Relaxed surfaces of RhNi3Pt2 (P2/m)

Miller indices refer to the conventional cell with roughly a = 4.5 Å, b = 2.7 Å, c = 6.5 Å, beta = 88.5°. A slab's termination, or an adsorbate's site, needn't be the most stable one. Unless it was free, the lattice is the bulk crystal's, which may come from another functional.

A (001) slab (6 Ni, 4 Pt and 2 Rh atoms, net moment 8.9 μB), relaxed in r2SCAN:
12
Lattice="2.6811 0 0 0 4.478 0 0 0 25.1521" pbc="T T F"
Pt 1.341 0.866 7.174
Ni 0 3.071 7.243
Rh 0 0.026 9.337
Ni 1.341 2.255 9.338
Ni 0 1.497 11.47
Pt 1.341 3.686 11.487
Pt 1.341 0.883 13.665
Ni 0 3.072 13.682
Rh 0 0.065 15.815
Ni 1.341 2.314 15.815
Ni 0 1.498 17.909
Pt 1.341 3.703 17.979

A (001) slab with O added as an adsorbate (24 Ni, 1 O, 16 Pt and 8 Rh atoms, net moment 35.7 μB), relaxed in r2SCAN with the first 24 atoms held:
49
Lattice="5.3623 4.478 0 -5.3623 4.478 0 0 0 25.1521" pbc="T T F"
Pt -4.022 5.344 5.924
Pt -1.341 5.344 5.924
Pt 1.341 5.344 5.924
Pt 4.022 5.344 5.924
Ni -2.681 3.071 5.993
Ni 0 3.071 5.993
Ni 2.681 3.071 5.993
Ni 0 7.549 5.993
Rh 0 0.026 8.087
Ni -1.341 2.255 8.088
Ni 1.341 2.255 8.088
Rh -2.681 4.504 8.087
Rh 0 4.504 8.087
Rh 2.681 4.504 8.087
Ni -1.341 6.734 8.088
Ni 1.341 6.734 8.088
Ni 0 1.497 10.22
Pt -4.022 3.686 10.237
Pt -1.341 3.686 10.237
Pt 1.341 3.686 10.237
Pt 4.022 3.686 10.237
Ni -2.681 5.975 10.22
Ni 0 5.975 10.22
Ni 2.681 5.975 10.22
Ni -2.685 3.075 12.428
Ni 0.004 3.075 12.428
Ni 2.68 3.078 12.45
Pt 4.022 5.348 12.409
Pt -4.024 5.367 12.411
Pt -1.341 5.361 12.41
Pt 1.343 5.367 12.411
Ni 0.002 7.556 12.45
Ni -1.341 2.327 14.515
Ni -1.341 6.789 14.549
Rh -0.008 0.1 14.585
Ni 1.339 2.309 14.56
Rh -2.678 4.534 14.559
Rh -0.003 4.534 14.559
Rh 2.689 4.578 14.585
Ni 1.342 6.787 14.56
Ni -2.675 5.942 16.644
Ni -0.006 5.942 16.644
Pt 4.022 3.61 16.713
Pt -4.04 3.686 16.71
Pt 1.359 3.686 16.71
Ni 0.083 1.432 16.772
Pt -1.341 3.714 16.754
Ni 2.598 5.91 16.772
O -1.341 1.974 17.82

A (001) slab with O added as an adsorbate (24 Ni, 1 O, 16 Pt and 8 Rh atoms, net moment 35.7 μB), relaxed in r2SCAN with the first 24 atoms held:
49
Lattice="5.3623 4.478 0 -5.3623 4.478 0 0 0 25.1521" pbc="T T F"
Pt -4.022 5.344 5.924
Pt -1.341 5.344 5.924
Pt 1.341 5.344 5.924
Pt 4.022 5.344 5.924
Ni -2.681 3.071 5.993
Ni 0 3.071 5.993
Ni 2.681 3.071 5.993
Ni 0 7.549 5.993
Rh 0 0.026 8.087
Ni -1.341 2.255 8.088
Ni 1.341 2.255 8.088
Rh -2.681 4.504 8.087
Rh 0 4.504 8.087
Rh 2.681 4.504 8.087
Ni -1.341 6.734 8.088
Ni 1.341 6.734 8.088
Ni 0 1.497 10.22
Pt -4.022 3.686 10.237
Pt -1.341 3.686 10.237
Pt 1.341 3.686 10.237
Pt 4.022 3.686 10.237
Ni -2.681 5.975 10.22
Ni 0 5.975 10.22
Ni 2.681 5.975 10.22
Ni -0.002 3.084 12.433
Ni 2.683 3.084 12.433
Pt -4.022 5.366 12.409
Pt -1.345 5.376 12.414
Pt 1.341 5.371 12.401
Pt 4.026 5.376 12.414
Ni -2.684 3.088 12.454
Ni 0.003 7.566 12.454
Rh 0.002 4.544 14.547
Rh 2.679 4.544 14.547
Rh 0.006 0.084 14.577
Ni -1.332 2.315 14.564
Ni 1.341 2.316 14.554
Rh -2.687 4.562 14.577
Ni -1.35 6.793 14.564
Ni 1.341 6.796 14.574
Ni -0.012 5.985 16.623
Ni 2.694 5.985 16.623
Ni -0.047 1.518 16.743
Pt -1.312 3.697 16.712
Pt 3.993 3.697 16.712
Pt 1.341 3.785 16.719
Ni -2.634 5.996 16.743
Pt -4.022 3.612 16.79
O -4.022 5.4 17.798

A (001) slab with O added as an adsorbate (24 Ni, 1 O, 16 Pt and 8 Rh atoms, net moment 34.6 μB), relaxed in r2SCAN with the first 24 atoms held:
49
Lattice="5.3623 4.478 0 -5.3623 4.478 0 0 0 25.1521" pbc="T T F"
Pt -4.022 5.344 5.924
Pt -1.341 5.344 5.924
Pt 1.341 5.344 5.924
Pt 4.022 5.344 5.924
Ni -2.681 3.071 5.993
Ni 0 3.071 5.993
Ni 2.681 3.071 5.993
Ni 0 7.549 5.993
Rh 0 0.026 8.087
Ni -1.341 2.255 8.088
Ni 1.341 2.255 8.088
Rh -2.681 4.504 8.087
Rh 0 4.504 8.087
Rh 2.681 4.504 8.087
Ni -1.341 6.734 8.088
Ni 1.341 6.734 8.088
Ni 0 1.497 10.22
Pt -4.022 3.686 10.237
Pt -1.341 3.686 10.237
Pt 1.341 3.686 10.237
Pt 4.022 3.686 10.237
Ni -2.681 5.975 10.22
Ni 0 5.975 10.22
Ni 2.681 5.975 10.22
Ni -2.681 3.068 12.428
Ni -0.003 3.074 12.433
Ni 2.681 3.076 12.434
Pt -4.017 5.362 12.41
Pt -1.345 5.362 12.41
Pt 1.337 5.359 12.419
Pt 4.025 5.359 12.419
Ni 0.003 7.553 12.433
Rh -0.013 0.06 14.577
Ni -1.336 2.325 14.553
Ni 1.347 2.314 14.561
Rh 0.013 4.538 14.577
Rh 2.681 4.547 14.555
Rh -2.681 4.578 14.566
Ni -1.347 6.792 14.561
Ni 1.336 6.803 14.553
Ni -0.066 1.502 16.643
Ni 0.066 5.98 16.643
Ni 2.681 6.017 16.636
Pt -4.011 3.724 16.71
Pt -1.351 3.724 16.71
Ni -2.681 5.933 16.729
Pt 1.293 3.729 16.774
Pt 4.069 3.729 16.774
O 2.681 2.806 17.968
